Relaxed structures: F-43m GaSb(111)A on R-3c Al2O3(0001)

4 cells of GaSb(111)A on 3 of Al2O3(0001), with [01-1] along [10-10]; the film is strained by −4.8% and −4.8% in the plane and +2.6% along its normal. The learned potential PET-MAD placed the film on the substrate, for up to three pairs of terminations. DFT then relaxed up to 6 Å on each side of the interface, with the rest of the substrate held and the rest of the film rigid, and the same atoms of each slab alone.

The interface (48 Al, 28 Ga, 72 O and 28 Sb atoms), relaxed in r2SCAN+rVV10:
176
Lattice="0 8.2256 0 -7.1236 -4.1128 0 0 0 56" pbc="T T F"
Al -2.374 -1.37 7.01
Al -4.748 2.742 7.01
Al 0.001 2.742 7.01
O -6.32 -2.845 7.203
O -4.053 -1.332 7.202
O -6.249 0.062 7.203
O -1.5 0.062 7.203
O -3.945 1.268 7.203
O -6.427 2.781 7.202
O -1.678 2.781 7.202
O -3.874 4.175 7.203
O -1.571 5.381 7.203
Al -2.374 1.37 8.085
Al -4.749 5.483 8.085
Al 0 5.483 8.085
Al -4.749 0 8.349
Al 0 0 8.349
Al -2.374 4.112 8.349
O -5.489 -1.463 9.349
O -3.112 0.089 9.35
O -3.115 2.649 9.349
O -5.486 4.202 9.35
O -0.737 4.202 9.35
O -0.74 6.762 9.349
O -5.646 1.371 9.351
O -0.896 1.371 9.351
O -3.271 5.484 9.351
Al -4.749 2.741 10.224
Al 0 2.741 10.224
Al -2.374 6.854 10.224
Al -4.749 -2.742 10.681
Al -2.375 1.371 10.681
Al 0 5.484 10.681
O -6.396 -2.631 11.527
O -3.829 -1.371 11.527
O -6.396 -0.111 11.527
O -1.647 -0.111 11.527
O -4.022 1.482 11.527
O -6.203 2.742 11.527
O -1.454 2.742 11.527
O -4.022 4.001 11.527
O -1.647 5.595 11.527
Al -4.749 0 12.365
Al 0 0 12.365
Al -2.374 4.113 12.365
Al -2.374 -1.371 12.847
Al -4.749 2.742 12.847
Al 0 2.742 12.847
O -5.476 -1.259 13.685
O -3.295 0 13.685
O -5.476 1.26 13.685
O -0.727 1.259 13.685
O -3.102 2.853 13.685
O -5.669 4.113 13.685
O -0.92 4.113 13.685
O -3.102 5.372 13.685
O -0.727 6.966 13.685
Al -4.749 -2.742 14.523
Al -2.374 1.371 14.523
Al 0 5.484 14.523
Al -4.749 0 15.006
Al 0 0 15.006
Al -2.374 4.113 15.006
O -6.203 -2.742 15.844
O -4.022 -1.482 15.844
O -6.396 0.111 15.844
O -1.647 0.111 15.844
O -3.829 1.371 15.844
O -6.396 2.63 15.844
O -1.647 2.631 15.844
O -4.022 4.224 15.844
O -1.454 5.484 15.844
Al -2.374 -1.371 16.682
Al -4.749 2.742 16.682
Al 0 2.742 16.682
Al -4.749 -2.742 17.165
Al -2.374 1.371 17.165
Al 0 5.484 17.165
O -5.669 -1.371 18.003
O -3.102 -0.111 18.003
O -5.476 1.482 18.003
O -0.727 1.482 18.003
O -3.295 2.742 18.003
O -5.476 4.001 18.003
O -0.727 4.001 18.003
O -3.102 5.595 18.003
O -0.92 6.855 18.003
Al -4.771 -0.037 18.848
Al -0.021 0.039 18.849
Al -2.333 4.111 18.849
Al -4.749 2.741 19.226
Al 0 2.742 19.363
Al -2.373 6.854 19.352
O -4.038 -1.246 20.126
O -1.433 0.005 20.131
O -1.646 5.35 20.127
O -6.369 -2.868 20.16
O -6.205 0.03 20.162
O -1.67 2.835 20.161
O -4.038 1.4 20.315
O -6.264 2.792 20.316
O -3.94 4.03 20.301
Al -4.755 -2.69 21.209
Al -2.323 1.35 21.223
Al -0.045 5.449 21.217
Al -4.724 -0.04 21.477
Al -0.041 -0.006 21.483
Al -2.354 4.146 21.476
Al -4.745 2.738 21.834
O -3.12 0.037 22.246
O -3.223 5.503 22.227
O -5.486 -1.416 22.285
O -0.85 1.341 22.291
O -0.782 4.176 22.288
O -0.778 6.791 22.25
O -5.601 1.294 22.415
O -3.069 2.724 22.404
O -5.566 4.202 22.407
Al -7.122 -1.375 22.835
Al -2.377 6.849 23.008
Ga -5.876 0.938 24.552
Ga -2.594 2.703 24.617
Ga -5.692 4.62 24.579
Sb -3.251 5.136 25.221
Sb -3.467 0.386 25.251
Sb -0.301 6.956 25.26
Sb -7.077 -1.371 25.402
Ga -3.477 4.851 27.846
Ga -3.567 0.73 27.86
Ga -7.04 2.787 27.862
Ga -7.095 -1.367 28.114
Sb -4.665 -1.344 28.92
Sb -1.202 0.653 28.913
Sb -4.678 2.815 28.882
Sb -1.13 4.883 28.918
Ga -4.708 -1.344 31.54
Ga -1.147 0.712 31.54
Ga -4.708 2.768 31.54
Ga -1.147 4.825 31.54
Sb -5.896 -3.401 32.525
Sb -2.334 -1.345 32.525
Sb -5.896 0.712 32.525
Sb -2.334 2.768 32.525
Ga -5.896 -3.401 35.16
Ga -2.334 -1.344 35.16
Ga -5.896 0.712 35.16
Ga -2.334 2.768 35.16
Sb -7.083 -1.345 36.146
Sb -3.521 0.712 36.146
Sb -7.083 2.768 36.146
Sb -3.521 4.824 36.146
Ga -7.083 -1.344 38.781
Ga -3.521 0.712 38.781
Ga -7.083 2.768 38.781
Ga -3.521 4.825 38.781
Sb -4.709 -1.345 39.766
Sb -1.147 0.712 39.766
Sb -4.709 2.768 39.766
Sb -1.147 4.824 39.766
Ga -4.708 -1.344 42.402
Ga -1.147 0.712 42.402
Ga -4.708 2.768 42.402
Ga -1.147 4.825 42.402
Sb -5.895 -3.401 43.323
Sb -2.334 -1.343 43.422
Sb -5.892 0.711 43.422
Sb -2.334 2.765 43.421
Ga -5.892 -3.396 45.915
Ga -2.373 -1.276 46.128
Ga -5.813 0.713 46.125
Ga -2.37 2.7 46.125
Sb -7.063 -1.369 47.061
Sb -7.064 2.797 47.054
Sb -3.551 4.823 47.06
Sb -3.518 0.712 47.323
Ga -5.892 4.812 49.013

The strained slab of F-43m GaSb(111)A alone (28 Ga and 28 Sb atoms), relaxed in r2SCAN+rVV10:
56
Lattice="0 8.2256 0 -7.1236 -4.1128 0 0 0 38.4" pbc="T T F"
Sb -3.358 0.348 7.332
Ga -5.856 0.738 7.327
Ga -2.619 2.799 7.328
Ga -5.704 4.58 7.329
Sb -3.229 5.304 7.315
Sb -0.322 6.818 7.331
Sb -0.019 2.638 7.461
Ga -3.524 0.679 9.998
Ga -7.078 2.731 9.997
Ga -3.493 4.838 9.978
Ga -7.093 -1.396 10.124
Sb -4.687 2.769 10.992
Sb -4.694 -1.363 11.051
Sb -1.163 0.647 11.054
Sb -1.139 4.811 11.051
Ga -4.705 -1.378 13.666
Ga -1.144 0.678 13.666
Ga -4.705 2.735 13.666
Ga -1.144 4.791 13.666
Sb -5.893 0.678 14.652
Sb -2.331 2.735 14.652
Sb -5.893 4.791 14.652
Sb -2.331 6.847 14.652
Ga -5.893 0.679 17.287
Ga -2.331 2.735 17.287
Ga -5.893 4.791 17.287
Ga -2.331 6.848 17.287
Sb -7.08 -1.378 18.272
Sb -3.518 0.678 18.272
Sb -7.08 2.735 18.272
Sb -3.518 4.791 18.272
Ga -7.08 -1.378 20.907
Ga -3.518 0.679 20.907
Ga -7.08 2.735 20.907
Ga -3.518 4.791 20.907
Sb -4.706 -1.378 21.893
Sb -1.144 0.678 21.893
Sb -4.706 2.735 21.893
Sb -1.144 4.791 21.893
Ga -4.705 -1.378 24.528
Ga -1.144 0.678 24.528
Ga -4.705 2.735 24.528
Ga -1.144 4.791 24.528
Sb -5.892 4.791 25.449
Sb -5.889 0.677 25.548
Sb -2.331 2.731 25.548
Sb -2.331 6.849 25.549
Ga -5.889 4.796 28.041
Ga -2.37 -1.31 28.254
Ga -5.81 0.679 28.252
Ga -2.367 2.667 28.252
Sb -7.059 -1.403 29.188
Sb -7.061 2.764 29.18
Sb -3.548 4.789 29.187
Sb -3.515 0.679 29.45
Ga -5.889 4.779 31.139

The interface (48 Al, 28 Ga, 72 O and 28 Sb atoms), relaxed in r2SCAN+rVV10:
176
Lattice="0 8.2256 0 -7.1236 -4.1128 0 0 0 57.6" pbc="T T F"
Al -2.374 -1.37 7.082
Al -4.748 2.742 7.082
Al 0.001 2.742 7.082
O -6.32 -2.845 7.275
O -4.053 -1.332 7.274
O -6.249 0.062 7.275
O -1.5 0.062 7.275
O -3.945 1.268 7.275
O -6.427 2.781 7.274
O -1.678 2.781 7.274
O -3.874 4.175 7.275
O -1.571 5.381 7.275
Al -2.374 1.37 8.157
Al -4.749 5.483 8.157
Al 0 5.483 8.157
Al -4.749 0 8.421
Al 0 0 8.421
Al -2.374 4.112 8.421
O -5.489 -1.463 9.421
O -3.112 0.089 9.421
O -5.646 1.371 9.422
O -0.896 1.371 9.422
O -3.115 2.649 9.421
O -5.486 4.202 9.421
O -0.737 4.202 9.421
O -3.271 5.484 9.422
O -0.74 6.762 9.421
Al -4.749 2.741 10.296
Al 0 2.741 10.296
Al -2.374 6.854 10.296
Al -4.749 -2.742 10.753
Al -2.375 1.371 10.753
Al 0 5.484 10.753
O -6.396 -2.631 11.598
O -3.829 -1.371 11.598
O -6.396 -0.111 11.598
O -1.647 -0.111 11.598
O -4.022 1.482 11.598
O -6.203 2.742 11.598
O -1.454 2.742 11.598
O -4.022 4.001 11.598
O -1.647 5.595 11.598
Al -4.749 0 12.437
Al 0 0 12.437
Al -2.374 4.113 12.437
Al -2.374 -1.371 12.919
Al -4.749 2.742 12.919
Al 0 2.742 12.919
O -5.476 -1.259 13.757
O -3.295 0 13.757
O -5.476 1.26 13.757
O -0.727 1.259 13.757
O -3.102 2.853 13.757
O -5.669 4.113 13.757
O -0.92 4.113 13.757
O -3.102 5.372 13.757
O -0.727 6.966 13.757
Al -4.749 -2.742 14.595
Al -2.374 1.371 14.595
Al 0 5.484 14.595
Al -4.749 0 15.078
Al 0 0 15.078
Al -2.374 4.113 15.078
O -6.203 -2.742 15.916
O -4.022 -1.482 15.916
O -6.396 0.111 15.916
O -1.647 0.111 15.916
O -3.829 1.371 15.916
O -6.396 2.63 15.916
O -1.647 2.631 15.916
O -4.022 4.224 15.916
O -1.454 5.484 15.916
Al -2.374 -1.371 16.754
Al -4.749 2.742 16.754
Al 0 2.742 16.754
Al -4.749 -2.742 17.237
Al -2.374 1.371 17.237
Al 0 5.484 17.237
O -5.669 -1.371 18.075
O -3.102 -0.111 18.075
O -5.476 1.482 18.075
O -0.727 1.482 18.075
O -3.295 2.742 18.075
O -5.476 4.001 18.075
O -0.727 4.001 18.075
O -3.102 5.595 18.075
O -0.92 6.855 18.075
Al -4.746 0.005 18.925
Al -7.12 4.108 18.925
Al -2.381 4.113 18.925
Al -2.375 -1.371 19.367
Al -4.749 2.742 19.394
Al 0 2.742 19.366
O -4.01 1.265 20.237
O -6.398 2.841 20.237
O -3.839 4.121 20.236
O -6.391 -2.824 20.259
O -3.998 -1.284 20.267
O -6.231 -0.01 20.26
O -1.488 -0.008 20.268
O -1.625 2.835 20.26
O -1.639 5.406 20.268
Al -7.114 1.381 21.262
Al -2.389 1.375 21.263
Al -4.746 5.471 21.262
Al -4.748 0.012 21.526
Al -7.115 4.108 21.525
Al -2.385 4.108 21.526
O -5.439 -1.409 22.403
Al -2.374 -1.37 22.448
O -3.185 0.11 22.416
O -5.617 1.325 22.379
O -0.877 1.302 22.404
O -3.087 2.7 22.38
O -5.544 4.203 22.377
O -0.809 4.221 22.404
O -3.251 5.413 22.415
O -0.687 6.818 22.416
Al 0 2.743 22.46
Al -4.75 2.743 22.759
Sb -4.787 2.761 25.512
Ga -5.791 1.029 27.342
Ga -2.763 2.77 27.328
Ga -5.795 4.52 27.328
Ga -2.402 -1.325 28.058
Sb -4.926 -1.345 28.234
Sb -1.138 0.861 28.23
Sb -1.156 4.706 28.234
Sb -4.78 2.777 28.97
Ga -4.801 -1.318 30.985
Ga -1.196 0.766 30.987
Ga -1.199 4.829 30.985
Ga -4.774 2.797 31.433
Sb -3.587 0.739 32.085
Sb -0.025 2.796 32.085
Sb -3.587 4.852 32.085
Sb -0.025 6.909 32.085
Ga -3.586 0.739 34.72
Ga -0.025 2.796 34.72
Ga -3.586 4.852 34.72
Ga -0.025 6.909 34.72
Sb -5.961 -3.373 35.706
Sb -2.4 -1.317 35.706
Sb -5.961 0.739 35.706
Sb -2.4 2.796 35.706
Ga -5.961 -3.373 38.341
Ga -2.399 -1.317 38.341
Ga -5.961 0.74 38.341
Ga -2.399 2.796 38.341
Sb -4.774 -1.317 39.326
Sb -1.212 0.739 39.326
Sb -4.774 2.796 39.326
Sb -1.212 4.852 39.326
Ga -4.774 -1.317 41.961
Ga -1.212 0.739 41.961
Ga -4.774 2.796 41.961
Ga -1.212 4.852 41.961
Sb -3.587 0.739 42.947
Sb -0.025 2.796 42.947
Sb -3.587 4.852 42.947
Sb -0.025 6.909 42.947
Ga -3.587 0.733 45.589
Ga -0.024 2.793 45.569
Ga -3.585 4.849 45.59
Ga -0.029 6.909 45.59
Sb -5.961 -3.379 46.594
Sb -2.401 -1.322 46.561
Sb -5.963 0.741 46.593
Sb -2.401 2.788 46.592
Ga -6.224 -2.926 49.192
Ga -2.406 -1.319 49.178
Ga -6.222 0.292 49.19
Ga -1.878 2.782 49.192
Sb -4.679 -1.317 50.497
Sb -1.262 0.642 50.497
Sb -1.27 4.931 50.487

The strained slab of F-43m GaSb(111)A alone (28 Ga and 28 Sb atoms), relaxed in r2SCAN+rVV10:
56
Lattice="0 8.2256 0 -7.1236 -4.1128 0 0 0 38.4" pbc="T T F"
Sb -4.796 2.78 6.658
Ga -5.785 1.067 8.568
Ga -2.798 2.78 8.559
Ga -5.793 4.513 8.558
Ga -2.411 -1.321 9.326
Sb -4.94 -1.33 9.475
Sb -1.149 0.872 9.47
Sb -1.159 4.707 9.477
Sb -4.791 2.791 10.221
Ga -4.808 -1.316 12.229
Ga -1.206 0.766 12.231
Ga -1.208 4.831 12.23
Ga -4.782 2.797 12.682
Sb -3.595 0.74 13.332
Sb -0.033 2.796 13.332
Sb -3.595 4.853 13.332
Sb -0.033 6.909 13.332
Ga -3.595 0.74 15.967
Ga -0.033 2.796 15.967
Ga -3.595 4.853 15.967
Ga -0.033 6.909 15.967
Sb -5.97 -3.373 16.953
Sb -2.408 -1.316 16.953
Sb -5.97 0.74 16.953
Sb -2.408 2.796 16.953
Ga -5.969 -3.373 19.588
Ga -2.407 -1.316 19.588
Ga -5.969 0.74 19.588
Ga -2.407 2.796 19.588
Sb -4.782 -1.316 20.573
Sb -1.22 0.74 20.573
Sb -4.782 2.796 20.573
Sb -1.22 4.853 20.573
Ga -4.782 -1.316 23.209
Ga -1.22 0.74 23.209
Ga -4.782 2.797 23.209
Ga -1.22 4.853 23.209
Sb -3.595 0.74 24.194
Sb -0.033 2.796 24.194
Sb -3.595 4.853 24.194
Sb -0.033 6.909 24.194
Ga -3.596 0.734 26.837
Ga -0.033 2.794 26.816
Ga -3.593 4.849 26.837
Ga -0.037 6.91 26.837
Sb -5.969 -3.378 27.842
Sb -2.409 -1.321 27.808
Sb -5.971 0.741 27.84
Sb -2.409 2.789 27.84
Ga -6.232 -2.925 30.439
Ga -2.414 -1.319 30.426
Ga -6.23 0.292 30.438
Ga -1.887 2.783 30.439
Sb -4.688 -1.316 31.744
Sb -1.27 0.642 31.744
Sb -1.279 4.931 31.734
